Relaxed point defects in TaFeP (Pnma)

Each is one defect in a periodic cell, named by the atoms that it adds and removes. Nearby atoms may have rearranged, and its site needn't be the most stable one. Unless it was free, the lattice is the bulk crystal's, which may come from another functional.

One Fe vacancy (Fe23P24Ta24), relaxed in r2SCAN:
71
Lattice="6.0803 3.5681 6.877 6.0803 -3.5681 -6.877 0 14.2722 6.877" pbc="T T T"
Ta 6.226 -2.673 -5.66
P 7.405 -0.948 -4.216
Fe 5.192 -0.87 -3.891
Fe 6.935 0.848 -2.983
P 4.729 0.888 -2.605
Ta 2.925 -0.915 -2.222
Ta 8.996 -0.89 -2.199
Ta 5.959 2.687 -1.22
Ta 5.956 6.251 -1.216
P 1.702 0.886 -0.811
P 7.761 0.894 -0.809
P 7.781 4.465 -0.816
Fe 3.915 0.888 -0.424
Fe 9.99 0.892 -0.433
Fe 3.906 4.464 -0.438
Fe 2.194 2.672 0.43
Fe 8.269 2.683 0.438
Fe 8.263 6.234 0.444
P 4.391 2.679 0.817
P 10.473 2.68 0.809
P 4.402 6.241 0.824
Ta 6.204 0.889 1.21
Ta 6.213 4.457 1.215
Ta 6.215 8.05 1.226
Ta 3.162 4.46 2.219
Ta 9.251 4.47 2.223
Ta 3.166 8.022 2.227
Ta 9.241 8.024 2.214
P 7.433 2.674 2.621
P 1.346 6.226 2.639
P 7.429 6.257 2.634
P 7.404 9.869 2.664
Fe 5.216 2.677 2.999
Fe 11.308 6.236 3.001
Fe 5.227 6.252 3.005
Fe 5.188 9.792 2.987
Fe 6.947 4.461 3.872
Fe 0.864 8.026 3.869
Fe 6.935 8.07 3.893
P 4.731 4.457 4.246
P 10.808 8.03 4.247
P 4.792 11.596 4.216
P 4.729 8.031 4.27
Ta 2.919 6.235 4.659
Ta 8.999 6.249 4.658
Ta 2.926 9.837 4.655
Ta 8.997 9.81 4.678
Ta 5.973 9.895 5.635
Ta 5.97 13.289 5.633
Ta 5.962 6.232 5.658
P 7.762 8.027 6.065
P 1.687 11.593 6.071
P 7.806 11.595 6.073
Fe 3.915 8.032 6.436
Fe 3.876 11.59 6.46
Fe 10 11.594 6.457
Fe 8.267 9.8 7.326
Fe 2.183 13.378 7.311
Fe 8.261 13.395 7.322
P 4.405 9.815 7.679
P 4.395 13.368 7.679
P 10.473 13.382 7.693
Ta 6.215 8.01 8.093
Ta 6.215 11.594 8.095
Ta 3.114 15.16 9.1
Ta 9.254 15.168 9.102
P 7.431 13.384 9.506
Fe 5.216 13.375 9.872
Fe 6.936 15.165 10.749
P 4.721 15.164 11.116
Ta 5.956 16.947 12.538
